Relaxed crystal structures

NbTe2 (P-3m1), relaxed in optB86b-vdW:
{"group": "P-3m1", "cell": {"a": 3.67, "c": 6.801}, "sites": [["Nb", "1a", 0, 0, 0], ["Te", "2d", "1/3", "2/3", 0.2701]]}

NbI2 (I-4m2), relaxed in optB86b-vdW:
{"group": "I-4m2", "cell": {"a": 9.688, "c": 15.27}, "sites": [["Nb", "4e", 0, 0, 0.1266], ["Nb", "8i", 0.2107, 0, 0.0136], ["I", "4e", 0, 0, 0.3113], ["I", "4f", 0, 0.5, 0.9384], ["I", "16j", 0.1963, 0.2334, 0.1266]]}

NbBr2 (I4/m), relaxed in optB86b-vdW:
{"group": "I4/m", "cell": {"a": 8.049, "c": 16.099}, "sites": [["Nb", "4e", 0, 0, 0.1278], ["Nb", "8h", 0.2342, 0.9221, 0], ["Br", "8h", 0.4133, 0.2032, 0], ["Br", "16i", 0.2979, 0.8928, 0.1616]]}

NbHg2 (I4/mmm), relaxed in optB86b-vdW:
{"group": "I4/mmm", "cell": {"a": 2.972, "c": 13.311}, "sites": [["Nb", "2a", 0, 0, 0], ["Hg", "4e", 0, 0, 0.3395]]}

NbTe2 (Cmcm), relaxed in optB86b-vdW:
{"group": "Cmcm", "cell": {"a": 3.66, "b": 14.705, "c": 17.362}, "sites": [["Nb", "4c", 0, 0.0953, 0.25], ["Nb", "8f", 0, 0.6827, 0.395], ["Te", "4c", 0, 0.7449, 0.25], ["Te", "4c", 0, 0.4505, 0.25], ["Te", "8f", 0, 0.3231, 0.4364], ["Te", "8f", 0, 0.0436, 0.4075]]}
